Relaxed point defects in ScMgAuO3 (R-3m)

Each is one defect in a periodic cell, named by the atoms that it adds and removes. Nearby atoms may have rearranged, and its site needn't be the most stable one. Unless it was free, the lattice is the bulk crystal's, which may come from another functional.

Sc in place of one O atom (Au18Mg18O53Sc19, charge +5), loosely relaxed in r2SCAN:
108
Lattice="-4.8691 -8.4335 0 4.8691 -8.4335 0 1.623 -4.6853 17.2591" pbc="T T T"
Sc 0.016 -11.227 0.005
Sc 3.227 -11.227 0.011
O -0.089 -7.533 0.943
O 0.059 -13.111 0.966
O 1.621 -10.291 1.021
O 3.329 -7.527 0.955
O -1.687 -4.678 0.965
O 1.623 -4.632 0.979
O -1.704 -10.177 1.113
O 0.074 -1.74 1.117
Sc -3.251 -9.34 2.056
Mg 0.047 -13.244 2.934
Mg -0.033 -7.531 2.93
Mg 3.277 -7.53 2.942
Mg -1.674 -4.806 2.933
Mg 1.624 -10.34 2.975
Mg 1.623 -4.676 2.952
O -3.244 -11.081 3.38
Mg -1.38 -10.48 3.43
O -1.743 -8.535 3.438
O 0.002 -5.646 3.435
O 0.121 -16.963 3.45
O -1.628 -14.079 3.454
O 1.62 -8.459 3.46
Mg -0.236 -2.042 3.465
O 1.622 -14.14 3.564
O 0.175 -11.436 3.581
O 3.073 -11.433 3.581
Mg -3.242 -7.468 4.262
Au -1.616 -14.071 5.539
Au -3.235 -11.215 5.546
Au 0.013 -5.639 5.517
Au -0.217 -17 5.642
Au -1.4 -8.589 5.623
Au 1.628 -8.429 5.552
Au 1.617 -13.841 5.674
Au 0.086 -11.322 5.658
Au 3.165 -11.312 5.657
O -0.001 -5.609 7.548
O -0.036 -16.872 7.635
O -1.602 -14.045 7.576
O -3.238 -11.241 7.56
O -1.592 -8.457 7.612
O 1.634 -8.445 7.589
O 1.605 -13.979 7.672
O 0.021 -11.243 7.665
O 3.22 -11.226 7.662
Sc -1.622 -12.184 8.644
Sc -1.612 -6.54 8.601
Sc 1.627 -6.548 8.583
Sc 0.003 -3.748 8.613
Sc 1.624 -17.808 8.652
Sc -0.013 -14.971 8.664
Sc 0.015 -9.363 8.686
Sc 3.235 -9.359 8.71
Sc 1.622 -12.165 8.78
O 1.635 -15.925 9.573
O 3.287 -13.128 9.619
O -1.636 -10.308 9.628
O 4.889 -10.315 9.623
O 0.008 -7.461 9.585
O 3.23 -7.461 9.647
O 1.621 -4.681 9.615
O -0.035 -13.117 9.689
O 1.619 -10.272 9.688
Au 1.612 -15.932 11.61
Au 3.263 -13.087 11.646
Au 0.012 -7.479 11.619
Au -0.025 -13.108 11.739
Au -1.634 -10.289 11.67
Au 1.628 -10.269 11.721
Au 4.868 -10.293 11.667
Au 3.234 -7.447 11.704
Au 1.619 -4.67 11.677
O 1.614 -15.926 13.669
O 3.247 -13.063 13.7
O 4.855 -10.275 13.74
O 0.009 -7.487 13.679
O 0.017 -13.095 13.849
O -1.626 -10.264 13.752
O 1.636 -10.27 13.783
O 3.245 -7.45 13.804
O 1.606 -4.659 13.797
Mg 1.615 -19.632 14.144
Mg 3.246 -16.813 14.125
Mg 1.666 -14.063 14.09
Mg 4.832 -14.056 14.092
Mg 0.007 -16.84 14.184
Mg -1.63 -14.01 14.185
Mg 0.001 -11.194 14.156
Mg 3.249 -11.217 14.233
Mg 1.613 -8.398 14.202
O 1.726 -14.11 16.114
O 4.772 -14.104 16.115
O 1.658 -19.649 16.186
O 0.032 -16.813 16.21
O 3.245 -16.757 16.153
O -0.043 -11.212 16.193
O 3.247 -11.232 16.236
O 1.589 -8.376 16.219
O -1.629 -13.909 16.343
Sc 0.218 -13.119 16.826
Sc 6.269 -13.115 16.848
Sc 3.242 -18.534 16.995
Sc 3.247 -7.573 17.07
Sc 0.002 -18.721 17.226
Sc 1.618 -10.288 17.227
Sc 3.244 -13.093 17.252

Sc in place of one O atom (Au18Mg18O53Sc19, charge -1), relaxed in r2SCAN:
108
Lattice="-4.8691 -8.4335 0 4.8691 -8.4335 0 1.623 -4.6853 17.2591" pbc="T T T"
Sc 1.626 -13.915 0.183
Sc -1.494 -8.512 0.174
Sc 4.738 -8.517 0.163
O -0.142 -13.013 0.927
O -1.595 -10.498 0.923
O 1.624 -10.315 0.9
O 0.173 -7.437 0.937
O 3.076 -7.439 0.927
O -1.477 -4.581 0.939
O -0.024 -2.063 0.926
O 1.623 -4.695 0.985
O 0.179 -16.767 2.303
O 1.62 -14.263 2.33
O -1.809 -8.333 2.306
Mg 1.622 -10.303 2.848
Mg 0.029 -13.151 2.879
Mg -1.638 -10.264 2.873
Mg -0.05 -7.519 2.886
Mg 3.291 -7.517 2.879
Mg -1.659 -4.72 2.887
Mg 0.012 -1.83 2.874
Mg 1.621 -4.694 2.96
O -0.001 -11.243 3.381
O 3.244 -11.244 3.385
O 1.622 -8.433 3.401
Sc -3.252 -7.504 3.372
O -1.6 -14.078 3.473
O -3.248 -11.224 3.466
O -0.027 -5.644 3.472
Au 1.609 -13.593 5.248
Au -1.286 -8.683 5.243
Au 4.522 -8.682 5.241
Au -0.009 -11.236 5.453
Au 3.248 -11.241 5.458
Au 1.62 -8.398 5.484
Au -1.551 -14.109 5.563
Au -3.248 -11.143 5.554
Au -0.073 -5.674 5.559
Mg 1.608 -15.902 6.604
O -0.009 -11.23 7.53
O 3.24 -11.223 7.531
O -1.555 -14.08 7.642
O -3.245 -11.145 7.632
O 1.621 -8.419 7.55
O -0.07 -5.65 7.633
O 0.159 -16.75 7.834
O 1.612 -14.23 7.83
O -1.798 -8.321 7.821
Sc -1.632 -12.165 8.53
Sc 1.615 -12.196 8.522
Sc -0.038 -9.339 8.527
Sc 3.272 -9.335 8.541
Sc 1.621 -6.538 8.52
Sc 0.002 -3.731 8.507
Sc 1.621 -17.807 8.92
Sc -0.022 -14.961 8.934
Sc 3.261 -14.964 8.91
O 1.616 -10.292 9.542
O 3.256 -12.994 9.63
O 4.784 -10.361 9.647
O 0.09 -7.524 9.635
O 1.616 -4.665 9.572
O -0.015 -12.992 9.661
O -1.543 -10.353 9.662
O 3.142 -7.517 9.654
O 1.624 -15.914 9.891
Au 1.588 -10.322 11.598
Au 1.646 -4.668 11.639
Au 3.252 -13.074 11.662
Au -0.027 -13.043 11.709
Au -1.585 -10.363 11.711
Au 4.879 -10.365 11.684
Au 0.036 -7.518 11.664
Au 3.202 -7.455 11.686
Au 1.643 -15.917 11.877
O 3.25 -13.133 13.716
O 4.932 -10.354 13.739
O 1.575 -10.345 13.679
O -0.004 -7.501 13.719
O 3.251 -7.438 13.742
O 1.657 -4.678 13.718
O -0.024 -13.098 13.771
O -1.614 -10.357 13.773
O 1.646 -15.928 13.901
Mg -0.016 -16.891 14.186
Mg 4.897 -14.05 14.208
Mg 3.243 -11.237 14.161
Mg 1.637 -8.454 14.16
Mg 3.272 -16.916 14.254
Mg 1.606 -14.025 14.251
Mg 1.663 -19.717 14.412
Mg -1.623 -14.019 14.407
Mg -0.013 -11.26 14.421
O -0.043 -16.904 16.097
O 3.238 -11.219 16.078
O 1.647 -8.467 16.079
O 3.261 -16.946 16.19
O 1.573 -14.019 16.187
O 4.919 -14.036 16.159
O 1.74 -19.755 16.395
O -1.624 -13.933 16.389
O -0.109 -11.316 16.4
Sc 1.598 -15.953 17.117
Sc 3.246 -13.095 17.133
Sc 0.027 -7.52 17.135
Sc 1.651 -10.3 17.198
Sc 4.842 -10.302 17.189
Sc 3.246 -7.536 17.185

Sc in place of one O atom (Au18Mg18O53Sc19, charge -3), relaxed in r2SCAN:
108
Lattice="-4.8691 -8.4335 0 4.8691 -8.4335 0 1.623 -4.6853 17.2591" pbc="T T T"
Sc 1.616 -13.911 0.217
Sc -1.495 -8.523 0.213
O 3.189 -7.509 0.8
O -0.032 -1.929 0.802
O -0.155 -12.996 0.971
O -1.587 -10.516 0.968
O 1.587 -10.333 0.955
O 0.186 -7.419 0.966
O 1.623 -4.693 0.995
O -1.457 -4.574 0.969
O -1.79 -8.34 2.345
O 1.626 -14.256 2.356
O 0.172 -16.775 2.533
Mg 3.3 -7.526 2.756
Mg 0.012 -1.823 2.757
Mg 0.034 -13.161 2.902
Mg -1.636 -10.263 2.898
Mg 1.622 -10.31 2.88
Mg -0.045 -7.523 2.899
Mg -1.658 -4.722 2.902
Mg 1.627 -4.693 2.957
O -1.606 -14.107 3.427
O -0.003 -11.252 3.399
O -3.269 -11.219 3.423
O 3.269 -11.237 3.355
O 1.645 -8.423 3.366
Sc -3.234 -7.497 3.423
O -0.017 -5.644 3.455
Au 1.632 -13.592 5.276
Au -1.266 -8.679 5.275
Au 4.502 -8.698 5.295
Au 3.249 -11.228 5.435
Au -1.502 -14.178 5.519
Au 0.007 -11.236 5.462
Au -3.27 -11.069 5.51
Au 1.636 -8.403 5.456
Au -0.101 -5.699 5.529
Mg 1.576 -15.929 6.649
O 0.024 -11.213 7.518
O 3.21 -11.212 7.502
O 1.618 -8.451 7.521
O -1.468 -14.133 7.583
O -3.24 -11.045 7.572
O -0.143 -5.697 7.575
O 1.605 -14.238 7.842
O -1.805 -8.33 7.839
O 0.17 -16.748 7.912
Sc -1.653 -12.182 8.446
Sc 1.627 -6.515 8.444
Sc 0.029 -3.743 8.422
Sc 1.618 -12.197 8.542
Sc -0.036 -9.34 8.549
Sc 3.281 -9.333 8.541
Sc 3.269 -14.961 8.915
Sc 1.622 -17.819 8.967
Sc -0.028 -14.958 8.975
O 1.621 -4.663 9.264
O -0.037 -12.975 9.641
O 3.281 -12.983 9.591
O -1.537 -10.389 9.644
O 4.781 -10.405 9.624
O 1.623 -10.29 9.554
O 0.113 -7.508 9.602
O 3.109 -7.499 9.633
O 1.644 -15.905 9.918
Au 3.284 -13.057 11.631
Au 1.587 -10.315 11.617
Au 0.053 -7.492 11.639
Au -0.075 -13.032 11.696
Au -1.6 -10.407 11.701
Au 4.894 -10.419 11.67
Au 3.167 -7.404 11.675
Au 1.59 -4.698 11.838
Au 1.652 -15.911 11.902
O 3.228 -13.116 13.694
O 1.57 -10.338 13.703
O 4.913 -10.334 13.739
O -0.01 -7.519 13.698
O 3.255 -7.448 13.743
O -0.007 -13.085 13.772
O -1.599 -10.333 13.774
O 1.647 -15.918 13.929
Mg 4.917 -14.032 14.102
Mg -0.015 -16.883 14.194
Mg 3.241 -11.236 14.172
Mg 1.631 -8.442 14.17
Mg 1.663 -19.711 14.342
Mg 3.278 -16.901 14.29
Mg 1.614 -14.013 14.284
Mg -1.618 -14.012 14.351
Mg -0.022 -11.258 14.445
O 1.612 -4.701 14.74
O -0.04 -16.899 16.107
O 4.646 -14.191 16.089
O 3.229 -11.218 16.09
O 1.643 -8.47 16.09
O 3.252 -16.952 16.224
O 1.558 -14.02 16.22
O 1.758 -19.575 16.379
O -1.459 -14.002 16.381
O -0.112 -11.314 16.428
Sc 1.477 -4.778 16.817
Sc 1.594 -15.954 17.14
Sc 3.235 -13.12 17.159
Sc 1.653 -10.297 17.206
Sc 4.86 -10.298 17.188
Sc 0 -7.514 17.161
Sc 3.256 -7.522 17.188

Sc in place of one O atom (Au18Mg18O53Sc19, charge +4, atomic moments summing to 0.5 μB), loosely relaxed in r2SCAN:
108
Lattice="-4.8691 -8.4335 0 4.8691 -8.4335 0 1.623 -4.6853 17.2591" pbc="T T T"
Sc 3.229 -11.228 0.001
O -0.059 -7.522 0.942
O 3.305 -7.52 0.947
O 0.033 -13.107 0.99
O 1.621 -10.291 1.018
O -1.659 -4.673 0.99
O 1.623 -4.655 0.987
O -1.741 -10.153 1.117
O 0.11 -1.717 1.112
Sc -3.26 -9.145 2.005
Mg 0.039 -13.222 2.947
Mg -0.03 -7.532 2.915
Mg 3.277 -7.532 2.921
Mg -1.661 -4.785 2.946
Mg 1.627 -10.333 2.968
Mg 1.624 -4.7 2.955
Mg -1.429 -10.479 3.317
O -3.239 -11.158 3.422
Mg -0.18 -2.044 3.403
O 0.119 -16.949 3.481
O -1.619 -14.092 3.465
O -1.738 -8.523 3.468
O 1.623 -8.453 3.462
O -0.003 -5.658 3.455
O 1.624 -14.085 3.601
O 0.147 -11.396 3.567
O 3.103 -11.396 3.571
Mg 1.634 -15.858 4.245
Au -1.618 -14.08 5.543
Au 1.624 -8.428 5.549
Au 0.002 -5.643 5.531
Au -0.184 -17.006 5.636
Au 0.065 -11.296 5.642
Au 3.169 -11.292 5.646
Au -3.234 -11.247 5.551
Au -1.434 -8.599 5.621
Au 1.613 -13.805 5.694
O -0.031 -16.874 7.631
O -1.601 -14.05 7.581
O -3.241 -11.244 7.574
O -1.595 -8.452 7.615
O 1.629 -8.448 7.59
O -0.009 -5.615 7.565
O 1.61 -13.99 7.686
O 0.021 -11.242 7.659
O 3.221 -11.232 7.66
Sc -1.624 -12.186 8.635
Sc 1.625 -6.551 8.58
Sc -1.613 -6.545 8.627
Sc 0.004 -3.75 8.621
Sc 1.623 -17.81 8.652
Sc -0.013 -14.977 8.668
Sc 0.013 -9.364 8.681
Sc 3.235 -9.361 8.696
Sc 1.621 -12.166 8.771
O 1.63 -15.931 9.589
O 3.282 -13.125 9.631
O -1.634 -10.31 9.619
O 4.884 -10.313 9.622
O 0.012 -7.468 9.597
O 3.228 -7.469 9.631
O 1.622 -4.687 9.609
O -0.034 -13.117 9.674
O 1.62 -10.273 9.68
Au 1.618 -15.935 11.629
Au 0.011 -7.481 11.634
Au -0.018 -13.107 11.719
Au 3.261 -13.097 11.663
Au -1.631 -10.289 11.659
Au 1.629 -10.27 11.715
Au 4.871 -10.294 11.667
Au 3.239 -7.475 11.68
Au 1.621 -4.671 11.665
O 1.617 -15.928 13.689
O 3.244 -13.082 13.718
O -1.625 -10.268 13.728
O 4.858 -10.282 13.736
O 0.003 -7.49 13.694
O 0.011 -13.096 13.806
O 1.63 -10.277 13.775
O 3.245 -7.482 13.758
O 1.61 -4.663 13.763
Mg 1.65 -14.063 14.131
Mg 4.843 -14.057 14.128
Mg 1.621 -19.639 14.151
Mg 0.006 -16.848 14.203
Mg 3.245 -16.829 14.164
Mg -1.629 -14.04 14.166
Mg -0.005 -11.201 14.166
Mg 3.247 -11.223 14.226
Mg 1.613 -8.405 14.215
O 1.681 -14.107 16.138
O 4.81 -14.104 16.135
O 1.661 -19.636 16.171
O 0.026 -16.815 16.215
O 3.246 -16.789 16.178
O -1.627 -14.008 16.196
O -0.044 -11.202 16.18
O 3.248 -11.229 16.216
O 1.595 -8.379 16.22
Sc 0.145 -13.102 16.871
Sc 6.342 -13.099 16.873
Sc 3.244 -18.578 17.085
Sc 3.246 -7.553 17.099
Sc -0.003 -18.725 17.225
Sc 3.245 -13.093 17.232
Sc 1.624 -10.291 17.225
Sc 1.643 -15.917 17.252

Sc in place of one O atom (Au18Mg18O53Sc19, charge -2, atomic moments summing to 0.7 μB), loosely relaxed in r2SCAN:
108
Lattice="-4.8691 -8.4335 0 4.8691 -8.4335 0 1.623 -4.6853 17.2591" pbc="T T T"
Sc 1.618 -13.911 0.221
Sc -1.498 -8.516 0.214
O 3.204 -7.519 0.796
O -0.034 -1.906 0.801
O 1.59 -10.33 0.947
O -0.157 -13 0.959
O -1.594 -10.509 0.957
O 0.185 -7.42 0.966
O 1.621 -4.693 0.996
O -1.459 -4.573 0.97
O -1.803 -8.335 2.333
O 1.618 -14.256 2.35
O 0.148 -16.78 2.59
Mg 3.284 -7.523 2.762
Mg 0 -1.827 2.767
Mg 0.023 -13.161 2.9
Mg -1.648 -10.261 2.896
Mg 1.612 -10.31 2.881
Mg -0.057 -7.522 2.904
Mg -1.668 -4.724 2.909
Mg 1.618 -4.693 2.969
O -1.614 -14.106 3.433
O -0.014 -11.252 3.398
O -3.278 -11.218 3.428
O 3.255 -11.241 3.357
O 1.632 -8.423 3.365
Sc -3.238 -7.493 3.427
O -0.028 -5.644 3.463
Au 1.618 -13.599 5.276
Au -1.271 -8.682 5.27
Au 4.486 -8.723 5.317
Au 3.245 -11.246 5.438
Au -1.514 -14.171 5.529
Au -0.004 -11.243 5.464
Au -3.274 -11.085 5.522
Au 1.631 -8.398 5.454
Au -0.088 -5.689 5.539
Mg 1.572 -15.933 6.638
O 0.017 -11.223 7.529
O 3.221 -11.229 7.513
O 1.617 -8.44 7.527
O -1.491 -14.115 7.607
O -3.234 -11.083 7.597
O -0.106 -5.678 7.594
O 1.608 -14.237 7.846
O -1.801 -8.332 7.837
O 0.184 -16.742 7.923
Sc 0.028 -3.739 8.446
Sc -1.642 -12.179 8.471
Sc 1.623 -12.197 8.537
Sc -0.03 -9.341 8.535
Sc 3.288 -9.333 8.505
Sc 1.633 -6.523 8.461
Sc 3.273 -14.962 8.901
Sc 1.629 -17.815 8.966
Sc -0.019 -14.959 8.975
O 1.625 -4.666 9.389
O 1.632 -10.288 9.548
O 3.283 -12.99 9.606
O 4.784 -10.395 9.63
O 0.113 -7.512 9.609
O 3.119 -7.509 9.637
O -0.029 -12.978 9.658
O -1.531 -10.382 9.657
O 1.657 -15.901 9.925
Au 3.282 -13.052 11.634
Au 1.598 -10.312 11.604
Au 0.062 -7.507 11.635
Au -0.057 -13.03 11.702
Au -1.59 -10.392 11.702
Au 4.892 -10.4 11.664
Au 3.175 -7.427 11.668
Au 1.585 -4.719 11.708
Au 1.662 -15.905 11.905
O 3.231 -13.11 13.684
O 1.578 -10.337 13.687
O 4.921 -10.333 13.722
O -0.001 -7.525 13.685
O 3.256 -7.445 13.725
O -0.003 -13.08 13.763
O -1.594 -10.332 13.763
O 1.653 -15.915 13.929
Mg 4.878 -14.06 14.122
Mg -0.011 -16.88 14.193
Mg 3.247 -11.23 14.175
Mg 1.639 -8.446 14.176
Mg 3.283 -16.9 14.291
Mg 1.619 -14.009 14.285
Mg 1.669 -19.664 14.377
Mg -1.58 -14.029 14.376
Mg -0.013 -11.252 14.443
O 1.622 -4.692 14.53
O -0.049 -16.901 16.104
O 4.673 -14.176 16.074
O 3.231 -11.218 16.09
O 1.641 -8.464 16.092
O 3.255 -16.951 16.221
O 1.56 -14.014 16.216
O 1.757 -19.605 16.366
O -1.489 -13.986 16.364
O -0.113 -11.312 16.424
Sc 1.468 -4.781 16.793
Sc 1.591 -15.952 17.137
Sc 3.233 -13.117 17.17
Sc 1.651 -10.296 17.208
Sc 4.853 -10.298 17.197
Sc -0.001 -7.515 17.175
Sc 3.251 -7.523 17.199

Sc in place of one Mg atom (Au18Mg17O54Sc19, charge +1), loosely relaxed in r2SCAN:
108
Lattice="-4.8691 -8.4335 0 4.8691 -8.4335 0 1.623 -4.6853 17.2591" pbc="T T T"
O 0.006 -13.118 1.03
O -1.619 -10.305 1.03
O 1.623 -10.309 1.028
O -0.002 -7.504 1.032
O 3.248 -7.503 1.032
O -1.628 -4.684 1.03
O 1.623 -4.686 1.042
O -0.003 -1.872 1.03
O -3.246 -7.496 1.095
Mg -0.029 -13.077 2.975
Mg -1.605 -10.349 2.975
Mg 1.624 -10.303 2.986
Mg 0.046 -7.488 2.978
Mg 3.201 -7.488 2.977
Mg 1.623 -4.684 3.002
Mg -1.594 -4.643 2.975
Mg -0.016 -1.915 2.975
Sc -3.246 -7.49 3.082
O -0.06 -16.902 3.526
O -1.614 -14.058 3.516
O 1.623 -13.977 3.526
O -3.246 -11.235 3.515
O 0.012 -11.234 3.534
O 3.236 -11.234 3.533
O -1.562 -8.469 3.526
O 1.624 -8.442 3.533
O -0.01 -5.625 3.515
Au -0.019 -16.881 5.603
Au -1.621 -14.059 5.583
Au 1.622 -14.02 5.603
Au -3.244 -11.244 5.582
Au 0.007 -11.239 5.597
Au 3.243 -11.241 5.597
Au -1.602 -8.448 5.604
Au 1.626 -8.439 5.596
Au -0.005 -5.625 5.582
O -0.001 -16.869 7.632
O -1.621 -14.059 7.622
O 1.622 -14.053 7.631
O -3.247 -11.243 7.622
O 0.003 -11.243 7.634
O 3.242 -11.243 7.634
O -1.623 -8.435 7.632
O 1.623 -8.438 7.633
O -0.004 -5.624 7.621
Sc 1.622 -17.808 8.648
Sc -0.003 -14.991 8.647
Sc 3.248 -14.99 8.644
Sc -1.624 -12.182 8.631
Sc 0.003 -9.372 8.649
Sc 3.243 -9.372 8.65
Sc 1.622 -6.559 8.631
Sc 0.001 -3.749 8.631
Sc 1.623 -12.178 8.651
O 1.624 -15.929 9.63
O -0.003 -13.118 9.632
O 3.249 -13.118 9.631
O -1.624 -10.309 9.632
O 1.623 -10.305 9.641
O 4.87 -10.309 9.633
O 0.001 -7.492 9.631
O 3.245 -7.493 9.632
O 1.623 -4.685 9.625
Au 1.622 -15.933 11.676
Au -0.001 -13.118 11.678
Au 3.247 -13.117 11.677
Au -1.626 -10.307 11.678
Au 1.623 -10.308 11.686
Au 4.868 -10.31 11.68
Au -0.001 -7.494 11.677
Au 3.247 -7.494 11.679
Au 1.624 -4.684 11.673
O 1.621 -15.934 13.737
O -0.001 -13.121 13.739
O 3.246 -13.12 13.737
O -1.623 -10.312 13.74
O 1.622 -10.312 13.746
O 4.87 -10.312 13.742
O 0.001 -7.5 13.737
O 3.246 -7.498 13.741
O 1.625 -4.687 13.736
Mg -0.001 -16.871 14.248
Mg 3.245 -16.87 14.238
Mg 1.623 -14.06 14.237
Mg 4.87 -14.059 14.237
Mg 1.624 -8.436 14.25
Mg 1.624 -19.683 14.251
Mg -1.623 -14.058 14.25
Mg -0.002 -11.249 14.252
Mg 3.246 -11.248 14.251
O 1.634 -19.685 16.223
O -0.001 -16.869 16.216
O 3.246 -16.869 16.207
O 1.622 -14.055 16.206
O 4.871 -14.055 16.206
O -1.623 -14.043 16.222
O -0.011 -11.252 16.223
O 3.247 -11.245 16.218
O 1.625 -8.435 16.217
Sc 3.246 -18.714 17.217
Sc 1.622 -15.931 17.239
Sc 0.025 -13.135 17.217
Sc 3.247 -13.12 17.241
Sc 6.468 -13.134 17.218
Sc 1.626 -10.308 17.245
Sc 4.866 -10.308 17.245
Sc 0.001 -7.498 17.24
Sc 3.246 -7.501 17.243

Sc in place of one Au atom (Au17Mg18O54Sc19, charge +2), loosely relaxed in r2SCAN:
108
Lattice="-4.8691 -8.4335 0 4.8691 -8.4335 0 1.623 -4.6853 17.2591" pbc="T T T"
O 0.002 -13.123 1.036
O -1.628 -10.304 1.037
O 1.625 -10.307 1.037
O -3.257 -7.504 1.02
O 3.262 -7.506 1.032
O 0 -1.858 1.022
O -0.003 -7.504 1.053
O -1.631 -4.683 1.052
O 1.629 -4.68 1.053
Mg -3.243 -7.491 2.93
Mg -0.005 -1.865 2.936
Mg -0.004 -13.115 2.97
Mg -1.626 -10.307 2.971
Mg 1.619 -10.306 2.974
Mg 0.005 -7.495 2.993
Mg 3.258 -7.501 2.954
Mg -1.627 -4.678 2.992
Mg 1.626 -4.683 2.993
O -0.005 -11.243 3.535
O -0.003 -5.619 3.549
O -1.612 -14.075 3.555
O 1.608 -14.073 3.557
O -3.264 -11.221 3.559
O 3.256 -11.221 3.553
O -1.644 -8.431 3.561
O 1.646 -8.433 3.556
O 0.015 -16.866 3.675
Au -1.566 -14.14 5.596
Au 1.551 -14.143 5.595
Au -0.002 -11.249 5.573
Au -3.311 -11.144 5.598
Au 3.305 -11.15 5.593
Au -1.709 -8.432 5.598
Au 1.714 -8.429 5.593
Au 0.003 -5.611 5.585
Sc 0.182 -16.884 5.665
O 0.009 -16.867 7.61
O -1.597 -14.086 7.621
O 1.591 -14.088 7.616
O -3.261 -11.199 7.62
O -0.001 -11.25 7.595
O 3.255 -11.21 7.616
O -1.669 -8.449 7.616
O 1.656 -8.443 7.613
O -0.002 -5.623 7.61
Sc 3.249 -14.99 8.639
Sc -1.62 -12.183 8.615
Sc 1.619 -12.181 8.619
Sc 4.866 -12.185 8.637
Sc 0.004 -9.376 8.61
Sc 1.619 -6.559 8.638
Sc -0.004 -14.977 8.747
Sc 3.234 -9.376 8.724
Sc 1.636 -17.815 8.772
O 1.637 -15.918 9.647
O -0.001 -13.09 9.622
O 3.234 -13.114 9.597
O -1.594 -10.323 9.622
O 1.603 -10.318 9.615
O 4.861 -10.324 9.646
O -0.004 -7.511 9.594
O 3.23 -7.493 9.642
O 1.631 -4.678 9.596
Au 1.626 -15.925 11.698
Au 0 -13.103 11.678
Au 3.24 -13.114 11.658
Au -1.608 -10.313 11.678
Au 1.615 -10.312 11.672
Au 4.861 -10.314 11.696
Au -0.004 -7.504 11.654
Au 3.238 -7.497 11.693
Au 1.626 -4.683 11.657
O 1.623 -15.932 13.743
O 0.004 -13.117 13.728
O 3.245 -13.118 13.712
O -1.618 -10.308 13.729
O 1.625 -10.311 13.724
O 4.866 -10.311 13.741
O 0.002 -7.501 13.71
O 3.246 -7.502 13.739
O 1.624 -4.687 13.713
Mg 1.626 -19.68 14.244
Mg -1.621 -14.057 14.242
Mg 4.867 -14.06 14.234
Mg 0 -16.871 14.263
Mg 3.25 -16.868 14.254
Mg 1.626 -14.056 14.255
Mg 0.004 -11.245 14.261
Mg 3.243 -11.25 14.262
Mg 1.62 -8.439 14.257
O 1.622 -19.672 16.201
O 0 -16.868 16.219
O 3.248 -16.865 16.213
O -1.617 -14.058 16.199
O 1.626 -14.053 16.214
O 4.861 -14.059 16.196
O 0.007 -11.24 16.219
O 3.241 -11.244 16.222
O 1.62 -8.44 16.218
Sc 1.622 -15.93 17.239
Sc 0.002 -13.121 17.228
Sc 3.246 -13.12 17.237
Sc -1.623 -10.306 17.228
Sc 4.869 -10.308 17.235
Sc -0.002 -7.497 17.232
Sc 3.246 -7.498 17.229
Sc 1.622 -4.686 17.195
Sc 1.624 -10.307 17.255

Au in place of one O atom (Au19Mg18O53Sc18, charge +1), loosely relaxed in r2SCAN:
108
Lattice="-4.8691 -8.4335 0 4.8691 -8.4335 0 1.623 -4.6853 17.2591" pbc="T T T"
Sc -0.001 -11.22 0.002
Sc -0.001 -16.841 0.053
O -0.002 -13.095 1.032
O -3.215 -7.45 1.019
O -0.001 -7.473 1.04
O 3.213 -7.448 1.019
O -1.614 -4.656 1.018
O 1.613 -4.655 1.02
O -1.628 -10.287 1.054
O 1.625 -10.286 1.052
O 0.001 -1.871 1.065
Mg -0.002 -13.051 2.978
Mg -1.638 -10.26 3.009
Mg 1.631 -10.257 3.006
Mg -0.004 -7.465 2.996
Mg -3.234 -7.418 2.966
Mg 3.224 -7.412 2.964
Mg -1.588 -4.609 2.954
Mg 1.578 -4.606 2.954
Mg -0.004 -1.756 3.039
O -0.006 -16.738 3.395
O -1.665 -13.939 3.511
O 1.657 -13.948 3.509
O -0.004 -5.588 3.533
O -3.266 -11.192 3.595
O -0.002 -11.184 3.558
O 3.257 -11.194 3.586
O -1.634 -8.385 3.553
O 1.627 -8.382 3.551
Au -0.037 -15.759 5.524
Au 1.788 -13.856 5.559
Au -1.792 -13.829 5.561
Au -3.162 -11.359 5.647
Au 0.003 -11.251 5.616
Au 3.161 -11.35 5.637
Au -1.654 -8.462 5.602
Au 1.656 -8.462 5.6
Au -0.004 -5.679 5.586
Au 4.885 -9.505 6.692
O 1.707 -14.052 7.605
O -1.707 -14.042 7.607
O -0.001 -5.733 7.632
O -3.164 -11.393 7.713
O 0 -11.385 7.665
O 3.172 -11.388 7.706
O -1.652 -8.543 7.655
O 1.657 -8.544 7.653
Sc 0.001 -15.011 8.396
Sc 0.003 -9.467 8.498
Sc 1.621 -6.656 8.647
Sc 0.001 -3.866 8.615
Sc 1.616 -12.296 8.748
Sc -1.618 -6.657 8.653
Sc -1.611 -12.296 8.766
Sc -3.136 -9.513 8.842
Sc 3.142 -9.513 8.841
O 1.514 -16.005 9.514
O 3.357 -7.571 9.513
O 0.004 -13.321 9.617
O 4.871 -10.396 9.626
O 0.003 -7.612 9.614
O 3.277 -13.234 9.667
O -1.534 -10.398 9.688
O 1.54 -10.401 9.681
O 1.593 -4.803 9.669
Au 1.576 -15.974 11.595
Au 3.296 -7.537 11.596
Au 0 -13.231 11.672
Au 3.26 -13.186 11.704
Au 4.875 -10.355 11.681
Au -1.6 -10.348 11.724
Au 1.604 -10.347 11.716
Au 0.001 -7.547 11.664
Au 1.614 -4.748 11.705
O 1.624 -15.942 13.661
O 0 -13.142 13.722
O 4.874 -10.319 13.731
O 0 -7.501 13.718
O 3.25 -7.505 13.664
O 1.626 -4.7 13.75
O 3.25 -13.137 13.751
O -1.626 -10.319 13.764
O 1.626 -10.316 13.753
Mg 0.002 -16.869 14.243
Mg 1.63 -8.431 14.248
Mg 1.621 -19.696 14.286
Mg 3.242 -16.865 14.254
Mg -1.624 -14.076 14.273
Mg 1.624 -14.08 14.26
Mg 4.875 -14.069 14.289
Mg 0.002 -11.266 14.266
Mg 3.25 -11.259 14.264
O 1.62 -19.663 16.231
O 0.001 -16.832 16.199
O 3.24 -16.831 16.207
O -1.632 -14.035 16.226
O 1.621 -14.045 16.212
O 4.879 -14.031 16.237
O 0.007 -11.229 16.209
O 3.241 -11.224 16.208
O 1.627 -8.399 16.2
Sc -0.004 -18.713 17.239
Sc 3.248 -18.714 17.237
Sc 1.623 -10.285 17.233
Sc -1.628 -15.901 17.254
Sc 4.873 -15.901 17.254
Sc 0.001 -13.096 17.255
Sc 3.243 -13.095 17.255
